Relaxed surfaces of In2CrTe4 (P-3m1)

Miller indices refer to the conventional cell with roughly a = 4.4 Å, c = 14.9 Å. A slab's termination, or an adsorbate's site, needn't be the most stable one. Unless it was free, the lattice is the bulk crystal's, which may come from another functional.

A (0001) slab (1 Cr, 2 In and 4 Te atoms, net moment 4 μB), relaxed in r2SCAN+rVV10:
7
Lattice="4.3014 0 0 -2.1507 3.7251 0 0 0 25.3927" pbc="T T F"
Te 0 2.483 7.175
In 2.151 1.242 8.549
Te 2.151 1.242 11.312
Cr 0 0 12.696
Te 0 2.483 14.081
In 0 2.483 16.843
Te 2.151 1.242 18.217
